Relaxed point defects in Na2GeO3 (Cmc21)

Each is one defect in a periodic cell, named by the atoms that it adds and removes. Nearby atoms may have rearranged, and its site needn't be the most stable one. Unless it was free, the lattice is the bulk crystal's, which may come from another functional.

One interstitial H atom (Ge12HNa24O36, charge +1), loosely relaxed in r2SCAN:
73
Lattice="0 0 -9.7755 5.4259 9.3287 0 5.4259 -9.3287 0" pbc="T T T"
Na 8.997 2.093 -9.759
Na 3.66 -1.063 -9.731
Na 7.256 -1.013 -9.712
Na 3.583 5.199 -9.708
Na 7.22 5.203 -9.725
O 6.847 -5.178 -9.595
Ge 5.456 8.289 -9.575
Ge 5.392 -4.199 -9.475
Ge 5.437 2.071 -9.537
H 6.441 -6.629 -8.227
O 5.503 8.674 -7.761
O 5.36 -3.786 -7.691
O 5.407 2.449 -7.739
O 1.319 2.01 -7.576
O 6.936 -1.31 -7.386
O 3.928 -1.225 -7.39
O 9.264 1.829 -7.411
O 3.965 5.015 -7.407
O 6.942 4.957 -7.398
Na 1.857 -2.137 -7.283
Na 9.067 -2.08 -7.299
Na 3.625 1.018 -7.305
Na 7.172 0.966 -7.273
Na 3.565 -5.231 -7.244
Na 7.312 -4.917 -7.167
Ge 5.3 -8.343 -7.108
Ge 5.408 -2.077 -7.071
Ge 5.437 4.149 -7.096
O 5.548 -8.619 -5.348
O 5.41 -2.443 -5.271
O 5.413 3.789 -5.297
O 1.539 -1.851 -4.958
O 9.381 -1.772 -4.995
O 6.897 1.244 -4.952
O 3.895 1.276 -4.982
O 3.936 -4.995 -4.939
O 6.949 -4.926 -4.932
Na 3.632 -0.998 -4.814
Na 7.245 -1.017 -4.823
Na 8.993 2.098 -4.798
Na 7.256 5.205 -4.833
Na 3.646 5.274 -4.791
Ge 5.405 2.088 -4.663
Na 1.849 2.18 -4.735
Ge 5.478 8.317 -4.667
Ge 5.42 -4.145 -4.634
O 5.389 2.441 -2.861
O 5.457 8.684 -2.875
O 5.428 -3.814 -2.831
O 3.95 -1.296 -2.462
O 6.946 -1.285 -2.499
O 9.339 1.845 -2.511
O 1.508 1.861 -2.498
O 3.897 4.973 -2.47
O 6.903 4.953 -2.519
Na 3.584 -5.214 -2.382
Na 7.229 -5.19 -2.366
Na 1.841 -2.129 -2.404
Na 9.056 -2.082 -2.372
Na 3.65 0.949 -2.412
Na 7.214 0.987 -2.395
Ge 5.421 -8.287 -2.211
Ge 5.456 -2.119 -2.186
Ge 5.403 4.136 -2.205
O 5.439 -8.657 -0.41
O 5.519 -2.531 -0.391
O 5.4 3.763 -0.408
Na 1.952 1.995 -0.241
O 3.889 -4.985 -0.051
O 1.532 -1.854 -0.086
O 6.93 1.24 -0.061
O 9.368 -1.849 -0.046
O 3.96 1.197 -0.048

One interstitial H atom (Ge12HNa24O36, charge -1), loosely relaxed in r2SCAN:
73
Lattice="0 0 -9.7755 5.4259 9.3287 0 5.4259 -9.3287 0" pbc="T T T"
Na 3.594 5.215 -9.75
Na 3.627 -1.028 -9.689
Na 7.221 -1.027 -9.689
Na 1.827 2.095 -9.737
Na 9.023 2.093 -9.736
Na 7.255 5.215 -9.75
Ge 5.426 -4.117 -9.578
Ge 5.424 2.062 -9.53
Ge 5.425 8.288 -9.518
O 5.429 -3.796 -7.787
O 5.424 2.419 -7.732
O 5.425 8.642 -7.717
O 3.937 4.959 -7.461
O 6.909 4.96 -7.464
Na 3.601 -5.195 -7.359
Na 7.248 -5.197 -7.351
O 1.504 1.835 -7.423
O 9.345 1.836 -7.422
Na 1.843 -2.126 -7.255
Na 9.007 -2.127 -7.256
O 3.945 -1.296 -7.343
O 6.905 -1.293 -7.345
Na 3.602 0.966 -7.249
Na 7.247 0.967 -7.249
Ge 5.424 -8.299 -7.101
Ge 5.424 4.134 -7.126
Ge 5.426 -2.168 -6.978
O 5.424 -8.637 -5.296
O 5.424 3.782 -5.32
O 3.794 -4.814 -5.175
O 7.055 -4.822 -5.163
O 5.429 -2.567 -5.221
O 1.494 -1.834 -4.946
O 9.355 -1.834 -4.948
O 3.916 1.261 -4.944
O 6.933 1.261 -4.943
Na 3.639 -1.07 -4.839
Na 7.213 -1.069 -4.837
Na 1.795 2.202 -4.809
Na 9.054 2.21 -4.812
Na 3.637 5.248 -4.845
Na 7.211 5.247 -4.845
Ge 5.424 2.082 -4.668
Ge 5.423 -4.446 -4.584
Ge 5.424 8.327 -4.647
H 5.418 -5.907 -3.768
O 5.423 2.451 -2.865
O 5.421 -3.765 -2.817
O 5.423 8.663 -2.844
O 3.92 -1.231 -2.508
O 6.927 -1.23 -2.507
O 3.921 4.963 -2.495
O 6.93 4.96 -2.495
Na 3.643 -5.24 -2.389
Na 7.207 -5.237 -2.403
Na 1.831 -2.093 -2.398
Na 9.015 -2.092 -2.396
Na 3.629 0.986 -2.397
Na 7.218 0.989 -2.397
O 1.544 1.784 -2.427
O 9.303 1.783 -2.423
Ge 5.424 -8.3 -2.18
Ge 5.423 -2.075 -2.249
Ge 5.424 4.139 -2.204
O 5.426 -8.674 -0.376
O 5.424 -2.417 -0.43
O 5.423 3.761 -0.407
O 3.927 -4.964 -0.09
O 6.923 -4.964 -0.097
O 1.502 -1.86 -0.06
O 9.347 -1.858 -0.059
O 3.925 1.238 -0.058
O 6.923 1.24 -0.058
